Relaxed structures: PtGe on AlGaSb2(110)

The contact is strained to fit the semiconductor's face, in one or more orientations, and the learned potential PET-MAD chose the terminations. DFT then relaxed each cell, with the semiconductor's middle held.

A periodic cell with two interfaces (Al29Ga25Ge40Pt51Sb52), relaxed in r2SCAN:
197
Lattice="0 6.1521 0 -17.4329 0 0 -7.6172 -1.5569 41.5572" pbc="T T T"
Ga -17.433 0 1.09
Ga -13.075 0 1.09
Ga -8.716 0 1.09
Ga -4.358 0 1.09
Sb -15.254 1.532 1.09
Sb -10.896 1.532 1.09
Sb -6.537 1.532 1.09
Sb -2.179 1.532 1.09
Al -15.254 3.076 3.269
Al -10.896 3.076 3.269
Al -6.537 3.076 3.269
Al -2.179 3.076 3.269
Sb -17.433 4.62 3.269
Sb -13.075 4.62 3.269
Sb -8.717 4.62 3.269
Sb -4.358 4.62 3.269
Ga -17.433 0 5.448
Ga -13.075 0 5.448
Ga -8.716 0 5.448
Ga -4.358 0 5.448
Sb -15.254 1.532 5.448
Sb -10.896 1.532 5.448
Sb -6.537 1.532 5.448
Sb -2.179 1.532 5.448
Al -15.224 3.101 7.586
Al -10.855 3.125 7.612
Al -6.574 3.142 7.562
Al -2.214 3.11 7.571
Sb -17.433 4.545 7.566
Sb -4.387 4.635 7.629
Sb -13.05 4.635 7.668
Sb -8.71 4.709 7.727
Sb -2.142 1.454 9.638
Ga -17.432 -0.118 9.714
Sb -15.284 1.467 9.678
Sb -6.491 1.666 9.741
Ga -4.368 0.009 9.813
Sb -10.81 1.564 9.768
Ga -13.038 -0.004 9.893
Ga -8.539 -0.052 10.09
Al -6.997 2.768 12.092
Al -19.509 2.029 12.175
Al -15.655 2.034 12.199
Al -10.789 2.648 12.185
Sb -17.589 5.226 12.374
Sb -13.886 5.249 12.438
Sb -3.966 5.258 12.387
Sb -10.519 5.361 12.395
Ga -7.412 5.474 12.469
Pt -8.864 3.621 13.648
Pt -17.601 1.443 13.668
Pt -19.466 3.893 13.696
Pt -3.787 1.394 13.831
Pt -5.602 3.795 13.832
Pt -15.816 3.856 13.781
Pt -14.056 1.366 13.937
Pt -12.285 3.733 13.907
Pt -7.199 1.317 14.034
Pt -10.591 1.273 14.151
Ge -8.838 -0.235 14.948
Ge -19.428 0.063 14.871
Ge -12.373 -0.102 15.044
Ge -5.472 -0.072 14.975
Ge -15.86 0.028 14.954
Ge -17.673 3.133 15.547
Ge -3.76 3.104 15.613
Ge -14.114 3.091 15.707
Ge -7.159 3.041 15.806
Ge -10.577 3.054 15.815
Pt -17.693 0.758 16.692
Pt -19.435 4.504 16.719
Pt -3.731 0.742 16.828
Pt -15.928 4.468 16.778
Pt -14.137 0.691 16.868
Pt -12.361 4.428 16.905
Pt -8.854 4.448 16.928
Pt -5.415 4.47 16.899
Pt -10.589 0.662 16.977
Pt -7.132 0.693 16.982
Ge -15.937 2.099 17.886
Ge -19.414 2.162 17.896
Ge -12.375 2.065 17.981
Ge -5.405 2.141 18.037
Ge -8.863 2.102 18.077
Ge -17.703 5.198 18.565
Ge -14.186 5.131 18.667
Ge -3.665 5.213 18.695
Ge -10.607 5.136 18.784
Ge -7.12 5.181 18.822
Pt -17.697 1.364 19.729
Pt -14.173 1.363 19.773
Pt -19.375 3.799 19.828
Pt -15.979 3.764 19.757
Pt -12.406 3.752 19.818
Pt -10.619 1.381 19.871
Pt -7.125 1.4 19.94
Pt -3.663 1.394 19.862
Pt -8.865 3.778 19.949
Pt -5.369 3.799 19.925
Ge -15.966 -0.032 20.865
Ge -12.407 -0.029 20.919
Ge -19.376 -0.039 21.002
Ge -8.878 -0.013 21.081
Ge -5.369 -0.02 21.094
Ge -14.197 3.058 21.589
Ge -17.67 3.011 21.655
Ge -10.664 3.049 21.721
Ge -21.079 3.033 21.79
Ge -7.125 3.06 21.833
Pt -14.195 0.668 22.684
Pt -17.653 0.67 22.834
Pt -12.465 4.449 22.787
Pt -15.915 4.457 22.756
Pt -21.064 0.675 22.939
Pt -10.688 0.66 22.856
Pt -7.14 0.679 22.942
Pt -19.321 4.432 22.908
Pt -8.942 4.429 22.935
Pt -5.373 4.44 22.98
Ge -15.888 2.115 23.821
Ge -12.477 2.091 23.82
Ge -8.965 2.049 23.996
Ge -19.301 2.092 24.03
Ge -5.382 2.075 24.062
Ge -14.18 5.223 24.634
Ge -10.793 5.156 24.748
Ge -17.513 5.192 24.762
Ge -7.191 5.158 24.817
Ge -21.028 5.168 24.85
Pt -14.174 1.375 25.625
Pt -17.371 1.283 25.829
Pt -10.909 1.266 25.778
Pt -15.801 3.765 25.809
Pt -12.528 3.759 25.786
Pt -21.012 1.293 25.914
Pt -7.249 1.282 25.881
Pt -19.215 3.815 25.923
Pt -9.027 3.807 25.851
Pt -5.404 3.83 25.965
Al -19.158 0.008 26.929
Al -9.114 0.002 26.882
Al -5.417 0.01 26.933
Al -15.668 -0.147 27.043
Al -12.643 -0.132 27.011
Sb -10.841 2.979 27.735
Sb -7.283 3.09 27.719
Sb -17.42 2.971 27.827
Sb -20.991 3.092 27.759
Sb -14.171 2.718 27.9
Pt -14.145 0.129 29.099
Sb -18.676 -0.074 29.619
Sb -9.618 -0.089 29.576
Sb -22.866 -0.077 29.66
Ga -16.143 -1.004 29.883
Ga -12.153 -1.004 29.875
Ga -20.757 4.579 30.075
Ga -7.54 4.566 30.052
Al -14.148 1.289 31.313
Al -18.436 1.587 31.728
Al -9.859 1.57 31.701
Sb -16.209 3.097 31.67
Sb -12.08 3.091 31.654
Al -22.868 1.445 31.86
Sb -20.695 2.928 32.028
Sb -7.609 2.925 32.015
Sb -14.148 0.063 33.819
Sb -18.422 -0.017 33.901
Sb -9.881 -0.016 33.892
Ga -16.243 4.568 33.909
Ga -12.055 4.563 33.9
Sb -22.872 -0.096 33.995
Ga -7.681 4.646 34.016
Ga -20.628 4.652 34.023
Al -22.871 1.519 36.109
Al -18.513 1.519 36.109
Al -14.155 1.519 36.109
Al -9.796 1.519 36.109
Sb -20.692 3.063 36.109
Sb -16.334 3.063 36.109
Sb -11.975 3.063 36.109
Sb -7.617 3.063 36.109
Sb -22.871 -0.025 38.289
Sb -18.513 -0.025 38.289
Sb -14.155 -0.025 38.289
Sb -9.796 -0.025 38.289
Ga -20.692 4.595 38.289
Ga -16.334 4.595 38.289
Ga -11.975 4.595 38.289
Ga -7.617 4.595 38.289
Al -22.871 1.519 40.468
Al -18.513 1.519 40.468
Al -14.155 1.519 40.468
Al -9.796 1.519 40.468
Sb -20.692 3.063 40.468
Sb -16.334 3.063 40.468
Sb -11.975 3.063 40.468
Sb -7.617 3.063 40.468

A periodic cell with two interfaces (Al31Ga24Ge50Pt61Sb52), relaxed in r2SCAN:
218
Lattice="0 6.1521 0 -17.4329 0 0 -7.6786 0.6897 45.0592" pbc="T T T"
Sb -15.254 1.532 1.09
Sb -10.896 1.532 1.09
Sb -6.537 1.532 1.09
Sb -2.179 1.532 1.09
Ga -17.433 6.152 1.09
Ga -13.075 6.152 1.09
Ga -8.716 6.152 1.09
Ga -4.358 6.152 1.09
Al -15.254 3.076 3.269
Al -10.896 3.076 3.269
Al -6.537 3.076 3.269
Al -2.179 3.076 3.269
Sb -17.433 4.62 3.269
Sb -13.075 4.62 3.269
Sb -8.716 4.62 3.269
Sb -4.358 4.62 3.269
Sb -15.254 1.532 5.448
Sb -10.896 1.532 5.448
Sb -6.537 1.532 5.448
Sb -2.179 1.532 5.448
Ga -17.433 6.152 5.448
Ga -13.075 6.152 5.448
Ga -8.717 6.152 5.448
Ga -4.358 6.152 5.448
Sb -17.428 4.56 7.484
Sb -4.37 4.56 7.485
Al -15.204 3.131 7.621
Al -6.594 3.127 7.628
Al -2.182 3.091 7.591
Sb -12.971 4.604 7.657
Sb -8.828 4.599 7.663
Al -10.896 2.791 8.047
Ga -4.295 0.149 9.404
Ga -17.492 0.154 9.395
Ga -12.866 0.448 9.509
Ga -8.959 0.457 9.491
Sb -15.327 1.622 9.82
Sb -6.48 1.588 9.819
Sb -2.176 1.648 9.819
Pt -10.902 1.665 10.371
Sb -11.232 4.154 11.392
Sb -4.348 4.541 11.501
Sb -17.462 4.564 11.519
Sb -14.433 4.601 11.537
Sb -7.305 4.555 11.525
Al -9.266 2.107 12.444
Al -12.493 1.691 12.512
Al -5.745 2.109 12.508
Al -16.003 2.195 12.522
Al -2.169 1.647 12.564
Pt -10.601 6.288 13.078
Pt -17.564 0.348 13.321
Pt -7.433 0.336 13.319
Pt -4.188 0.308 13.323
Pt -14.475 0.346 13.364
Pt -18.046 3.235 13.828
Pt -3.751 3.211 13.802
Pt -7.529 3.221 13.913
Pt -14.131 3.252 13.888
Pt -11.017 3.316 13.961
Ge -19.602 5.253 14.476
Ge -12.57 5.303 14.575
Ge -16.061 5.052 14.701
Ge -5.754 5.12 14.715
Ge -9.116 5.152 14.696
Ge -10.852 1.385 15.496
Ge -17.836 1.419 15.594
Ge -14.361 1.438 15.649
Ge -7.414 1.392 15.637
Ge -3.955 1.419 15.583
Pt -16.137 3.27 16.324
Pt -9.154 3.29 16.343
Pt -5.664 3.264 16.301
Pt -19.629 3.36 16.271
Pt -12.645 3.388 16.359
Pt -19.622 0.295 16.948
Pt -12.564 0.313 16.972
Pt -9.172 0.26 17.003
Pt -16.105 0.271 17.058
Pt -5.679 6.412 17.054
Ge -17.891 4.499 17.671
Ge -14.386 4.513 17.706
Ge -10.881 4.484 17.732
Ge -7.403 4.489 17.729
Ge -3.927 4.493 17.681
Ge -19.636 2.166 18.623
Ge -16.129 2.156 18.7
Ge -12.608 2.182 18.662
Ge -9.135 2.152 18.686
Ge -5.671 2.153 18.689
Pt -17.904 6.379 19.376
Pt -14.33 6.395 19.39
Pt -10.86 6.376 19.405
Pt -7.424 6.378 19.426
Pt -3.937 6.368 19.4
Pt -17.907 3.312 20.026
Pt -14.37 3.318 20.044
Pt -3.937 3.309 20.042
Pt -10.855 3.305 20.084
Pt -7.396 3.309 20.091
Ge -16.128 5.265 20.735
Ge -19.631 5.242 20.778
Ge -12.611 5.242 20.774
Ge -9.136 5.236 20.837
Ge -5.672 5.25 20.823
Ge -17.902 1.426 21.696
Ge -14.365 1.43 21.713
Ge -10.853 1.415 21.741
Ge -3.944 1.427 21.727
Ge -7.393 1.434 21.761
Pt -19.663 3.354 22.432
Pt -16.148 3.352 22.363
Pt -12.598 3.351 22.415
Pt -9.117 3.352 22.512
Pt -5.66 3.373 22.493
Pt -16.142 6.417 23.04
Pt -19.634 6.42 23.084
Pt -12.614 6.422 23.083
Pt -9.115 6.434 23.135
Pt -5.668 6.452 23.15
Ge -14.39 4.505 23.733
Ge -17.884 4.486 23.787
Ge -21.358 4.5 23.907
Ge -10.882 4.49 23.877
Ge -7.386 4.49 23.945
Ge -16.147 2.137 24.746
Ge -19.652 2.115 24.832
Ge -12.597 2.103 24.798
Ge -9.127 2.142 24.919
Ge -5.647 2.106 24.933
Pt -17.881 6.367 25.431
Pt -14.419 6.395 25.399
Pt -21.342 6.386 25.55
Pt -10.806 6.38 25.514
Pt -7.436 6.371 25.589
Pt -14.368 3.449 26.025
Pt -17.891 3.396 26.121
Pt -10.94 3.437 26.245
Pt -7.363 3.397 26.312
Pt -21.335 3.454 26.282
Ge -16.147 5.124 26.89
Ge -12.668 5.217 26.885
Ge -19.556 5.175 27.025
Ge -9.152 5.094 27.104
Ge -5.646 5.184 27.088
Ge -14.352 1.611 27.719
Ge -17.857 1.587 27.853
Ge -10.95 1.56 27.937
Ge -7.4 1.512 28.047
Ge -21.284 1.607 27.99
Pt -14.334 3.938 28.79
Pt -17.86 4.003 28.983
Pt -16.037 6.445 28.994
Pt -11.125 3.83 29.093
Pt -21.202 3.867 29.15
Pt -12.754 6.435 29.075
Pt -7.466 3.824 29.155
Pt -9.244 6.441 29.23
Pt -19.513 6.465 29.204
Pt -5.552 6.456 29.266
Al -16.092 2.604 29.782
Al -12.914 2.512 30.159
Al -19.385 2.591 30.236
Al -9.327 2.59 30.177
Al -5.594 2.616 30.195
Al -17.654 5.679 30.779
Sb -14.462 5.419 30.937
Sb -11.106 5.579 31.004
Sb -7.418 5.643 30.982
Sb -21.161 5.612 31.063
Sb -14.243 2.147 32.787
Ga -16.751 0.531 32.951
Sb -22.999 2.348 33.008
Sb -9.756 2.327 32.973
Sb -18.764 2.376 32.968
Ga -11.96 0.826 33.318
Ga -7.658 0.783 33.399
Ga -20.864 0.855 33.445
Al -14.255 3.703 35.05
Al -18.589 3.803 35.223
Al -9.852 3.763 35.238
Sb -16.401 5.327 35.222
Al -22.948 3.776 35.271
Sb -12.057 5.248 35.29
Sb -20.785 5.301 35.4
Sb -7.685 5.287 35.399
Ga -16.381 0.682 37.425
Ga -12.084 0.686 37.442
Sb -22.943 2.224 37.44
Sb -18.56 2.232 37.404
Sb -9.892 2.213 37.419
Sb -14.234 2.261 37.356
Ga -20.751 0.736 37.504
Ga -7.698 0.728 37.503
Al -22.932 3.766 39.611
Al -18.574 3.766 39.611
Al -14.216 3.766 39.611
Al -9.858 3.766 39.611
Sb -20.753 5.31 39.611
Sb -16.395 5.31 39.611
Sb -12.037 5.31 39.611
Sb -7.679 5.31 39.611
Ga -20.753 0.69 41.791
Ga -16.395 0.69 41.791
Ga -12.037 0.69 41.791
Ga -7.679 0.69 41.791
Sb -22.932 2.221 41.791
Sb -18.574 2.221 41.791
Sb -14.216 2.221 41.791
Sb -9.858 2.221 41.791
Al -22.932 3.766 43.97
Al -18.574 3.766 43.97
Al -14.216 3.766 43.97
Al -9.858 3.766 43.97
Sb -20.753 5.31 43.97
Sb -16.395 5.31 43.97
Sb -12.037 5.31 43.97
Sb -7.679 5.31 43.97

A periodic cell with two interfaces (Al23Ga18Ge32Pt38Sb39), relaxed in r2SCAN:
150
Lattice="0 6.1521 0 -13.0747 0 0 -3.9516 3.0361 42.6108" pbc="T T T"
Sb -10.896 1.532 1.09
Sb -6.537 1.532 1.09
Sb -2.179 1.532 1.09
Ga -13.075 6.152 1.09
Ga -8.716 6.152 1.09
Ga -4.358 6.152 1.09
Al -10.896 3.076 3.269
Al -6.537 3.076 3.269
Al -2.179 3.076 3.269
Sb -13.075 4.62 3.269
Sb -8.716 4.62 3.269
Sb -4.358 4.62 3.269
Sb -10.896 1.532 5.448
Sb -6.537 1.532 5.448
Sb -2.179 1.532 5.448
Ga -13.075 6.152 5.448
Ga -8.716 6.152 5.448
Ga -4.358 6.152 5.448
Sb -4.341 4.527 7.503
Al -10.942 3.086 7.647
Al -6.556 3.073 7.639
Sb -8.742 4.62 7.625
Al -2.138 3.034 7.666
Sb -13.094 4.644 7.67
Ga -4.339 6.134 9.535
Ga -8.763 6.277 9.697
Sb -6.486 1.529 9.819
Sb -2.212 1.521 9.878
Sb -10.988 1.606 9.885
Ga -13.121 6.117 9.925
Sb -4.008 4.651 11.72
Sb -8.805 4.97 12.075
Pt -11.896 2.376 12.222
Al -5.722 2.33 12.304
Al -2.739 2.353 12.444
Sb -12.69 4.885 12.392
Al -9.724 2.555 13.041
Al -6.285 5.173 13.061
Pt -4.247 6.704 13.481
Pt -10.582 6.266 13.581
Pt -14.005 3.118 13.915
Pt -7.429 3.106 13.899
Ge -1.86 6.881 14.424
Ge -8.364 6.872 14.579
Ge -12.1 1.791 14.761
Ge -5.64 1.889 15.072
Pt -12.999 5.586 15.275
Pt -3.234 2.599 15.394
Pt -6.424 5.622 15.518
Pt -9.687 2.558 15.583
Ge -4.025 4.957 15.683
Ge -10.583 4.929 15.8
Ge -14.462 3.874 16.418
Ge -7.882 3.904 16.55
Pt -12.058 3.217 16.913
Pt -2.321 6.271 16.965
Pt -5.433 3.331 17.126
Pt -8.823 6.282 17.08
Ge -12.946 6.902 17.474
Ge -6.362 6.968 17.688
Ge -10.29 1.864 18.071
Ge -3.667 1.868 18.052
Pt -14.327 2.475 18.575
Pt -11.161 5.587 18.568
Pt -7.808 2.513 18.68
Pt -4.546 5.633 18.71
Ge -8.706 4.944 19.21
Ge -2.148 4.923 19.159
Ge -12.557 3.862 19.59
Ge -5.977 3.861 19.718
Pt -10.132 3.211 20.204
Pt -3.558 3.201 20.23
Pt -13.442 6.277 20.23
Pt -6.866 6.285 20.253
Ge -11.02 6.939 20.742
Ge -4.441 6.937 20.87
Ge -8.294 1.864 21.244
Ge -14.852 1.844 21.301
Pt -12.455 2.555 21.749
Pt -9.19 5.585 21.779
Pt -5.839 2.506 21.894
Pt -2.674 5.545 21.884
Ge -13.337 4.937 22.404
Ge -6.713 4.934 22.384
Ge -10.642 3.893 22.769
Ge -4.058 3.824 22.984
Pt -11.579 6.405 23.327
Pt -8.186 3.201 23.37
Pt -14.686 3.189 23.49
Pt -4.951 6.288 23.544
Ge -9.129 6.976 23.901
Ge -2.546 6.944 24.032
Ge -6.434 1.843 24.649
Ge -12.989 1.87 24.777
Pt -10.59 2.537 24.93
Pt -7.329 5.625 24.866
Pt -13.78 5.664 25.061
Pt -4.016 2.499 25.173
Ge -11.374 4.955 25.375
Ge -4.921 4.853 25.685
Ge -8.655 3.787 25.871
Ge -15.16 3.793 26.025
Pt -3.017 6.183 26.526
Pt -9.589 6.172 26.551
Pt -6.437 3.174 26.866
Pt -12.769 3.613 26.963
Al -10.731 2.087 27.386
Al -7.299 5.613 27.409
Al -14.276 5.421 27.99
Sb -4.33 7.946 28.049
Al -11.301 5.396 28.141
Pt -5.124 5.436 28.219
Sb -8.212 8.029 28.37
Sb -13.009 7.715 28.727
Ga -3.898 3.028 30.506
Sb -6.04 4.657 30.545
Sb -14.805 4.581 30.551
Sb -10.544 4.589 30.621
Ga -8.27 3.184 30.745
Ga -12.685 3.036 30.919
Sb -3.928 7.686 32.745
Al -14.874 6.092 32.761
Al -10.477 6.135 32.798
Al -6.089 6.146 32.769
Sb -8.287 7.675 32.812
Sb -12.684 7.599 32.965
Ga -8.294 3.046 34.996
Ga -3.952 3.028 34.964
Ga -12.672 3.073 35.04
Sb -14.865 4.574 34.969
Sb -10.469 4.574 34.976
Sb -6.119 4.585 34.957
Al -14.847 6.112 37.163
Al -10.489 6.112 37.163
Al -6.131 6.112 37.163
Sb -12.668 7.656 37.163
Sb -8.31 7.656 37.163
Sb -3.952 7.656 37.163
Ga -12.668 3.036 39.342
Ga -8.31 3.036 39.342
Ga -3.952 3.036 39.342
Sb -14.847 4.568 39.342
Sb -10.489 4.568 39.342
Sb -6.131 4.568 39.342
Al -14.847 6.112 41.521
Al -10.489 6.112 41.521
Al -6.131 6.112 41.521
Sb -12.668 7.656 41.521
Sb -8.31 7.656 41.521
Sb -3.952 7.656 41.521
